Relaxed structures: monolayer SnO on Ag(100)

The learned potential PET-MAD placed the sheet on the contact. DFT then relaxed the sheet and the contact's outer planes.

The sheet on a slab of the contact (Ag85O20Sn20), relaxed in r2SCAN+rVV10:
125
Lattice="3.7549 11.2646 0 -11.2646 3.7549 0 0 0 27.2019" pbc="T T F"
Ag 0 0 7.07
Ag 0.221 2.871 7.07
Ag -2.651 3.092 7.07
Ag -5.522 3.313 7.07
Ag -8.393 3.534 7.07
Ag 0.442 5.743 7.07
Ag -2.43 5.964 7.07
Ag -5.301 6.184 7.07
Ag -8.172 6.405 7.07
Ag 0.663 8.614 7.07
Ag -2.209 8.835 7.07
Ag -5.08 9.056 7.07
Ag -7.952 9.277 7.07
Ag 0.883 11.486 7.07
Ag -1.988 11.706 7.07
Ag -4.859 11.927 7.07
Ag -7.731 12.148 7.07
Ag -1.325 1.546 9.082
Ag -4.197 1.767 9.082
Ag -1.104 4.418 9.082
Ag -3.976 4.638 9.082
Ag -6.847 4.859 9.082
Ag -9.719 5.08 9.082
Ag 1.988 7.068 9.082
Ag -0.884 7.289 9.082
Ag -3.755 7.51 9.082
Ag -6.626 7.731 9.082
Ag -9.498 7.952 9.082
Ag 2.209 9.939 9.082
Ag -0.663 10.16 9.082
Ag -3.534 10.381 9.082
Ag -6.405 10.602 9.082
Ag -3.313 13.252 9.082
Ag -6.184 13.473 9.082
Ag 0 0 11.127
Ag 0.221 2.871 11.127
Ag -2.651 3.092 11.127
Ag -5.522 3.313 11.127
Ag -8.393 3.534 11.127
Ag 0.442 5.743 11.127
Ag -2.43 5.964 11.127
Ag -5.301 6.184 11.127
Ag -8.172 6.405 11.127
Ag 0.663 8.614 11.127
Ag -2.209 8.835 11.127
Ag -5.08 9.056 11.127
Ag -7.952 9.277 11.127
Ag 0.883 11.486 11.127
Ag -1.988 11.706 11.127
Ag -4.859 11.927 11.127
Ag -7.731 12.148 11.127
Ag -1.325 1.546 13.178
Ag -4.197 1.767 13.178
Ag -1.104 4.418 13.178
Ag -3.976 4.638 13.178
Ag -6.847 4.859 13.178
Ag -9.719 5.08 13.178
Ag 1.988 7.068 13.178
Ag -0.884 7.289 13.178
Ag -3.755 7.51 13.178
Ag -6.626 7.731 13.178
Ag -9.498 7.952 13.178
Ag 2.209 9.939 13.178
Ag -0.663 10.16 13.178
Ag -3.534 10.381 13.178
Ag -6.405 10.602 13.178
Ag -3.313 13.252 13.178
Ag -6.184 13.473 13.178
Ag -0.022 0.019 15.206
Ag 0.217 2.878 15.208
Ag -2.641 3.095 15.21
Ag -5.505 3.317 15.198
Ag -8.389 3.552 15.223
Ag 0.427 5.742 15.2
Ag -2.437 5.96 15.212
Ag -5.295 6.181 15.21
Ag 0.661 8.608 15.235
Ag -2.199 8.82 15.217
Ag -5.06 9.04 15.207
Ag -7.957 9.261 15.227
Ag 0.873 11.498 15.227
Ag -1.985 11.71 15.241
Ag -4.846 11.933 15.209
Ag -7.743 12.139 15.21
Ag -8.172 6.406 15.26
Sn -6.323 10.046 17.588
Sn -6.311 13.895 17.558
Sn -6.252 2.613 17.743
Sn -2.526 10.066 17.711
Sn 1.161 10.117 17.705
Sn -6.291 6.322 17.784
Sn 1.135 6.314 17.777
Sn -10.091 6.374 17.784
Sn -2.56 2.628 17.885
Sn -2.554 6.307 17.901
O -6.314 11.973 18.665
O -8.192 10.086 18.814
O -4.436 10.093 18.788
O 3.072 10.098 18.773
O -4.436 13.86 18.776
O -10.076 4.465 18.85
O -8.192 6.343 18.918
O -6.309 8.219 18.876
O 1.192 8.22 18.876
O -0.681 10.096 18.917
O -2.554 11.973 18.853
O -4.44 2.595 19.032
O -0.682 2.585 19.027
O -6.313 4.468 18.964
O 1.193 4.461 18.991
O -4.437 6.346 19.035
O -2.549 8.222 18.979
O 1.186 11.971 18.956
O -2.56 4.464 19.128
O -0.679 6.334 19.062
Sn -8.139 11.982 19.945
Sn -4.483 11.979 19.933
Sn -8.227 4.428 20.047
Sn -0.66 0.641 20.068
Sn -8.158 8.245 20.072
Sn -4.457 8.285 20.088
Sn -0.652 8.252 20.133
Sn -0.709 11.949 20.114
Sn -0.648 4.449 20.228
Sn -4.48 4.47 20.215

The sheet on a slab of the contact (Ag102O20Sn20), relaxed in r2SCAN+rVV10:
142
Lattice="3.7549 11.2646 0 -11.2646 3.7549 0 0 0 29.295" pbc="T T F"
Ag -1.325 1.546 7.121
Ag -4.197 1.767 7.121
Ag -1.104 4.418 7.121
Ag -3.976 4.638 7.121
Ag -6.847 4.859 7.121
Ag -9.719 5.08 7.121
Ag 1.988 7.068 7.121
Ag -0.884 7.289 7.121
Ag -3.755 7.51 7.121
Ag -6.626 7.731 7.121
Ag -9.498 7.952 7.121
Ag 2.209 9.939 7.121
Ag -0.663 10.16 7.121
Ag -3.534 10.381 7.121
Ag -6.405 10.602 7.121
Ag -3.313 13.252 7.121
Ag -6.184 13.473 7.121
Ag 0 0 9.128
Ag 0.221 2.871 9.128
Ag -2.651 3.092 9.128
Ag -5.522 3.313 9.128
Ag -8.393 3.534 9.128
Ag 0.442 5.743 9.128
Ag -2.43 5.964 9.128
Ag -5.301 6.184 9.128
Ag -8.172 6.405 9.128
Ag 0.663 8.614 9.128
Ag -2.209 8.835 9.128
Ag -5.08 9.056 9.128
Ag -7.952 9.277 9.128
Ag 0.883 11.486 9.128
Ag -1.988 11.706 9.128
Ag -4.859 11.927 9.128
Ag -7.731 12.148 9.128
Ag -1.325 1.546 11.169
Ag -4.197 1.767 11.169
Ag -1.104 4.418 11.169
Ag -3.976 4.638 11.169
Ag -6.847 4.859 11.169
Ag -9.719 5.08 11.169
Ag 1.988 7.068 11.169
Ag -0.884 7.289 11.169
Ag -3.755 7.51 11.169
Ag -6.626 7.731 11.169
Ag -9.498 7.952 11.169
Ag 2.209 9.939 11.169
Ag -0.663 10.16 11.169
Ag -3.534 10.381 11.169
Ag -6.405 10.602 11.169
Ag -3.313 13.252 11.169
Ag -6.184 13.473 11.169
Ag 0 0 13.21
Ag 0.221 2.871 13.21
Ag -2.651 3.092 13.21
Ag -5.522 3.313 13.21
Ag -8.393 3.534 13.21
Ag 0.442 5.743 13.21
Ag -2.43 5.964 13.21
Ag -5.301 6.184 13.21
Ag -8.172 6.405 13.21
Ag 0.663 8.614 13.21
Ag -2.209 8.835 13.21
Ag -5.08 9.056 13.21
Ag -7.952 9.277 13.21
Ag 0.883 11.486 13.21
Ag -1.988 11.706 13.21
Ag -4.859 11.927 13.21
Ag -7.731 12.148 13.21
Ag -1.325 1.546 15.256
Ag -4.197 1.767 15.256
Ag -1.104 4.418 15.256
Ag -3.976 4.638 15.256
Ag -6.847 4.859 15.256
Ag -9.719 5.08 15.256
Ag 1.988 7.068 15.256
Ag -0.884 7.289 15.256
Ag -3.755 7.51 15.256
Ag -6.626 7.731 15.256
Ag -9.498 7.952 15.256
Ag 2.209 9.939 15.256
Ag -0.663 10.16 15.256
Ag -3.534 10.381 15.256
Ag -6.405 10.602 15.256
Ag -3.313 13.252 15.256
Ag -6.184 13.473 15.256
Ag -0.028 0.025 17.287
Ag 0.211 2.882 17.283
Ag -2.641 3.101 17.281
Ag -5.498 3.324 17.272
Ag -8.386 3.556 17.308
Ag 0.42 5.737 17.273
Ag -2.437 5.956 17.282
Ag -5.289 6.178 17.285
Ag -8.173 6.407 17.349
Ag 0.656 8.603 17.319
Ag -2.196 8.814 17.294
Ag -5.054 9.034 17.288
Ag -7.96 9.258 17.311
Ag 0.87 11.503 17.307
Ag -1.982 11.715 17.329
Ag -4.846 11.933 17.294
Ag -7.744 12.139 17.295
Sn -6.328 10.044 19.64
Sn -6.31 13.883 19.606
Sn -6.259 2.596 19.791
Sn -6.3 6.316 19.836
Sn 1.14 6.317 19.829
Sn -10.084 6.368 19.834
Sn -2.532 10.064 19.765
Sn 1.162 10.109 19.759
Sn -2.558 2.615 19.933
Sn -2.559 6.306 19.951
O -6.316 11.968 20.722
O -4.441 10.089 20.841
O 3.074 10.091 20.824
O -4.439 13.847 20.828
O -10.072 4.456 20.895
O -6.315 8.215 20.925
O 1.192 8.217 20.936
O -8.192 10.086 20.872
O -2.558 11.965 20.915
O -6.318 4.456 21.008
O 1.195 4.459 21.036
O -8.194 6.336 20.981
O -2.554 8.218 21.032
O -0.683 10.09 20.967
O 1.188 11.963 21.009
O -4.441 2.584 21.075
O -0.679 2.578 21.072
O -4.444 6.339 21.083
O -0.681 6.331 21.107
O -2.562 4.457 21.169
Sn -8.138 11.98 22.004
Sn -4.488 11.971 21.992
Sn -0.654 0.635 22.117
Sn -8.227 4.416 22.098
Sn -8.161 8.243 22.126
Sn -4.464 8.279 22.138
Sn -0.657 8.247 22.184
Sn -0.709 11.942 22.166
Sn -0.649 4.445 22.271
Sn -4.483 4.46 22.258
